Relaxed structures: Cu2WS4 on HfS2

In the stack, the two sheets are strained by up to about 3% to share a cell.

The stack (Cu12Hf15S54W6), relaxed in r2SCAN+rVV10:
87
Lattice="10.8381 0 0 -5.4191 15.9505 0 0 0 22.7051" pbc="T T F"
S 1.805 1.072 7.007
S 5.421 1.07 7.009
S 9.031 1.071 7.01
S -0.001 4.262 7.008
S 3.613 4.262 7.007
S 7.227 4.259 7.008
S -1.803 7.449 7.008
S 1.807 7.453 7.01
S 5.419 7.451 7.008
S -3.611 10.639 7.006
S 0.003 10.641 7.01
S 3.61 10.642 7.01
S -1.804 13.829 7.006
S 1.806 13.832 7.01
S 5.414 13.83 7.008
Hf 3.612 -0.001 8.433
Hf 7.224 0 8.441
Hf 10.836 0 8.435
Hf 1.805 3.191 8.435
Hf 5.419 3.191 8.438
Hf 9.031 3.19 8.439
Hf 0 6.38 8.438
Hf 3.613 6.38 8.437
Hf 7.224 6.378 8.438
Hf -1.808 9.568 8.434
Hf 1.805 9.57 8.44
Hf 5.418 9.57 8.436
Hf -3.614 12.759 8.433
Hf -0.001 12.761 8.438
Hf 3.612 12.76 8.44
S -3.611 14.881 9.848
S 0.005 2.121 9.864
S 3.609 2.122 9.86
S 7.225 2.118 9.876
S 1.808 5.315 9.863
S 5.419 5.308 9.868
S 9.031 5.306 9.871
S -0.002 8.5 9.87
S 3.615 8.501 9.873
S 7.225 8.494 9.861
S -1.811 11.687 9.858
S 1.805 11.691 9.876
S 5.425 11.686 9.861
S -0.003 14.881 9.871
S 3.616 14.88 9.875
S 4.438 1.443 13.118
S 9.848 1.443 13.117
S 1.603 4.207 13.119
S 7.023 4.215 13.109
S -0.983 6.762 13.11
S 4.436 6.76 13.109
S 1.607 9.531 13.112
S 7.024 9.536 13.117
S -0.981 12.083 13.122
S 4.428 12.08 13.12
S -3.813 14.84 13.131
S 1.608 14.844 13.115
W 0.306 0.17 14.418
Cu 3.015 0.17 14.416
W 5.73 0.168 14.416
Cu 8.433 0.169 14.415
Cu 0.314 2.828 14.415
Cu 5.736 2.829 14.415
W 0.31 5.487 14.413
Cu 3.021 5.49 14.413
W 5.73 5.487 14.413
Cu 8.44 5.49 14.413
Cu 0.305 8.144 14.413
Cu 5.723 8.144 14.414
Cu -2.394 10.809 14.416
W 0.314 10.803 14.415
Cu 3.023 10.807 14.416
W 5.728 10.806 14.418
Cu 0.312 13.463 14.415
Cu 5.728 13.461 14.416
S 1.606 1.445 15.711
S 7.026 1.445 15.711
S -0.984 4.212 15.711
S 4.436 4.211 15.71
S 1.605 6.763 15.71
S 7.024 6.764 15.71
S -0.984 9.528 15.711
S 4.434 9.527 15.712
S -3.813 12.083 15.711
S 1.607 12.082 15.711
S -0.986 14.843 15.711
S 4.431 14.843 15.713
